Relaxed structures: Ge/Si0.25Ge0.71875Sn0.03125 on Ge(110)

Each layer is strained to the substrate's lattice, and an alloy is one quasirandom cell.

Bulk Si0.25Ge0.71875Sn0.03125, strained in its (110) plane (23 Ge, 8 Si and 1 Sn atoms), relaxed in r2SCAN+rVV10:
32
Lattice="7.9903 0 0 0 11.3 0 0 0 7.9291" pbc="T T T"
Ge 5.977 4.245 0.967
Ge 2.009 4.281 0.994
Ge 4.01 5.66 0.989
Ge 7.971 5.681 1.013
Ge 5.997 9.83 0.995
Si 1.995 9.879 0.991
Ge 0.017 11.278 0.986
Ge 3.981 11.261 0.99
Ge 0.001 1.48 2.894
Ge 1.984 8.439 2.942
Ge 4.002 1.397 2.976
Ge 5.979 2.85 2.962
Ge 2.017 2.853 2.971
Ge 4.024 7.048 2.985
Si 7.958 7.068 3
Si 6.001 8.434 2.992
Si 7.981 5.682 4.934
Ge 1.994 4.307 4.952
Ge 5.996 4.27 4.978
Si 4.002 5.66 4.959
Ge 2.078 9.818 4.956
Si 5.909 9.759 4.952
Ge 4.035 11.256 4.956
Sn 7.952 11.271 4.962
Ge 4.028 1.422 6.935
Ge 2.01 2.859 6.939
Si 5.984 2.857 6.949
Ge 4.022 7.053 6.927
Ge 7.962 7.077 6.91
Si 5.976 8.456 6.921
Ge 7.961 1.506 7.019
Ge 2.012 8.46 6.971

A superlattice of the two layers (110 Ge, 16 Si and 2 Sn atoms), relaxed in r2SCAN:
128
Lattice="7.9903 0 0 0 11.3 0 0 0 31.8388" pbc="T T T"
Ge 5.991 9.865 0.93
Ge 4.006 0.008 0.977
Ge 7.979 0.009 1.019
Ge 5.981 4.227 0.99
Ge 2.006 4.258 1.004
Ge 4.005 5.654 1.016
Ge 7.977 5.652 0.967
Ge 1.999 9.899 0.973
Ge 3.996 1.407 2.988
Ge 7.988 1.399 3.023
Ge 1.994 2.821 2.988
Ge 5.995 2.817 2.992
Ge 3.996 7.082 2.993
Ge 7.988 7.067 2.971
Ge 1.993 8.491 2.982
Ge 5.995 8.488 2.967
Ge 0.001 0 5.016
Ge 3.993 0 4.99
Ge 1.998 4.238 4.986
Ge 5.991 4.241 4.983
Ge 0 5.655 4.978
Ge 3.994 5.657 4.985
Ge 1.995 9.887 4.994
Ge 5.994 9.89 4.98
Ge 3.995 1.414 6.989
Ge 7.989 1.418 7.001
Ge 1.998 2.83 6.99
Ge 5.991 2.831 6.987
Ge -0.001 7.062 6.986
Ge 3.995 7.062 6.989
Ge 1.998 8.475 6.993
Ge 5.991 8.477 6.983
Ge 3.995 0.002 8.991
Ge 7.989 0.002 8.991
Ge 1.998 4.242 8.989
Ge 5.991 4.242 8.988
Ge 3.995 5.654 8.989
Ge 7.989 5.654 8.992
Ge 1.997 9.886 8.996
Ge 5.993 9.885 8.99
Ge 3.996 1.417 10.989
Ge 7.989 1.42 10.978
Ge 1.998 2.83 10.986
Ge 5.992 2.833 10.988
Ge 3.995 7.059 10.991
Ge 7.989 7.059 11
Ge 1.998 8.472 10.997
Ge 5.991 8.475 10.997
Ge 0.001 0.002 12.96
Ge 3.993 0.005 12.987
Ge 1.999 4.232 12.992
Ge 5.991 4.234 12.998
Ge 0.002 5.65 13.008
Ge 3.993 5.654 12.994
Ge 1.996 9.892 12.991
Ge 5.994 9.894 12.995
Ge 0.004 1.387 14.961
Ge 3.99 1.393 15.002
Ge 1.992 2.819 14.991
Ge 5.997 2.804 14.989
Ge 0.006 7.074 15.006
Ge 3.99 7.09 14.978
Ge 1.994 8.509 15.014
Ge 5.998 8.483 15.001
Ge 0.027 11.265 16.947
Ge 2.001 4.264 16.969
Ge 5.988 4.258 16.955
Ge 4 5.66 16.951
Ge 7.983 5.681 17.025
Ge 5.999 9.85 17.043
Si 1.994 9.867 16.997
Ge 3.971 11.251 16.993
Ge 0.002 1.493 18.843
Ge 5.976 2.858 18.945
Ge 1.986 8.424 18.937
Ge 4.001 1.402 18.964
Ge 2.02 2.856 18.958
Ge 4.025 7.032 18.969
Si 7.959 7.065 19.006
Si 5.999 8.423 19.002
Ge 1.993 4.308 20.94
Si 4.004 5.654 20.945
Si 7.98 5.678 20.929
Ge 2.08 9.819 20.937
Si 5.908 9.755 20.947
Ge 4.039 11.255 20.941
Sn 7.949 11.272 20.919
Ge 5.997 4.267 20.968
Ge 4.03 1.421 22.919
Ge 2.01 2.855 22.922
Si 5.985 2.853 22.934
Ge 4.023 7.053 22.907
Ge 7.962 7.076 22.895
Ge 2.012 8.459 22.949
Si 5.977 8.455 22.909
Ge 7.961 1.5 22.991
Ge 5.979 4.242 24.878
Ge 2.008 4.277 24.905
Ge 4.009 5.657 24.898
Ge 7.971 5.679 24.921
Ge 5.997 9.829 24.904
Si 1.996 9.877 24.895
Ge 0.018 11.274 24.895
Ge 3.98 11.258 24.899
Ge 0.002 1.471 26.815
Ge 1.983 8.44 26.842
Ge 4.003 1.393 26.884
Ge 2.017 2.848 26.883
Ge 5.98 2.842 26.87
Ge 4.025 7.05 26.893
Si 7.958 7.071 26.898
Si 6.002 8.433 26.892
Si 7.978 5.682 28.821
Si 5.909 9.752 28.849
Ge 1.993 4.313 28.855
Ge 5.998 4.273 28.876
Si 4.006 5.656 28.86
Ge 2.08 9.815 28.858
Ge 4.039 11.25 28.863
Sn 7.95 11.269 28.902
Ge 4.034 1.441 30.825
Ge 2.016 2.865 30.841
Ge 4.029 7.029 30.838
Ge 7.957 7.066 30.793
Ge 2.017 8.427 30.848
Si 5.972 8.449 30.808
Si 5.979 2.877 30.853
Ge 7.957 1.532 30.955
